Relaxed crystal structures

Hf4GaP (P4/mcc), relaxed in r2SCAN+rVV10:
{"group": "P4/mcc", "cell": {"a": 6.493, "c": 5.226}, "sites": [["Hf", "8m", 0.1618, 0.3491, 0], ["Ga", "2a", 0, 0, 0.25], ["P", "2c", 0.5, 0.5, 0.25]]}

Zr3BeP2 (Pnma), relaxed in r2SCAN+rVV10:
{"group": "Pnma", "cell": {"a": 10.363, "b": 3.619, "c": 10.24}, "sites": [["Zr", "4c", 0.0523, 0.25, 0.1243], ["Zr", "4c", 0.2064, 0.25, 0.7935], ["Zr", "4c", 0.3832, 0.25, 0.0636], ["Be", "4c", 0.1298, 0.25, 0.3756], ["P", "4c", 0.3042, 0.25, 0.494], ["P", "4c", 0.4683, 0.25, 0.8155]]}

CuGeSiP3 (Cm), relaxed in LDA:
{"group": "Cm", "cell": {"a": 12.229, "b": 3.702, "c": 5.247, "beta": 115.28}, "sites": [["Cu", "2a", 0, 0, 0], ["Ge", "2a", 0.3352, 0, 0.3228], ["Si", "2a", 0.6616, 0, 0.6474], ["P", "2a", 0.1596, 0, 0.9014], ["P", "2a", 0.5029, 0, 0.2348], ["P", "2a", 0.835, 0, 0.5961]]}

Ti3BeP2 (Pnma), relaxed in r2SCAN+rVV10:
{"group": "Pnma", "cell": {"a": 9.737, "b": 3.44, "c": 9.402}, "sites": [["Ti", "4c", 0.0484, 0.25, 0.1212], ["Ti", "4c", 0.2123, 0.25, 0.7886], ["Ti", "4c", 0.3802, 0.25, 0.0645], ["Be", "4c", 0.1287, 0.25, 0.3742], ["P", "4c", 0.3072, 0.25, 0.4978], ["P", "4c", 0.4759, 0.25, 0.8135]]}

Hf4AlP (I422), relaxed in r2SCAN+rVV10:
{"group": "I422", "cell": {"a": 6.57, "c": 5.168}, "sites": [["Hf", "8j", 0.155, 0.655, 0.25], ["Al", "2a", 0, 0, 0], ["P", "2b", 0, 0, 0.5]]}

Zr4GaP (P4/mcc), relaxed in r2SCAN+rVV10:
{"group": "P4/mcc", "cell": {"a": 6.541, "c": 5.382}, "sites": [["Zr", "8m", 0.1632, 0.3496, 0], ["Ga", "2a", 0, 0, 0.25], ["P", "2c", 0.5, 0.5, 0.25]]}

CeP (Fm-3m), relaxed in r2SCAN+rVV10:
{"group": "Fm-3m", "cell": {"a": 5.895}, "sites": [["Ce", "4a", 0, 0, 0], ["P", "4b", 0.5, 0.5, 0.5]]}

PrP (Fm-3m), relaxed in r2SCAN+rVV10:
{"group": "Fm-3m", "cell": {"a": 5.943}, "sites": [["Pr", "4a", 0, 0, 0], ["P", "4b", 0.5, 0.5, 0.5]]}
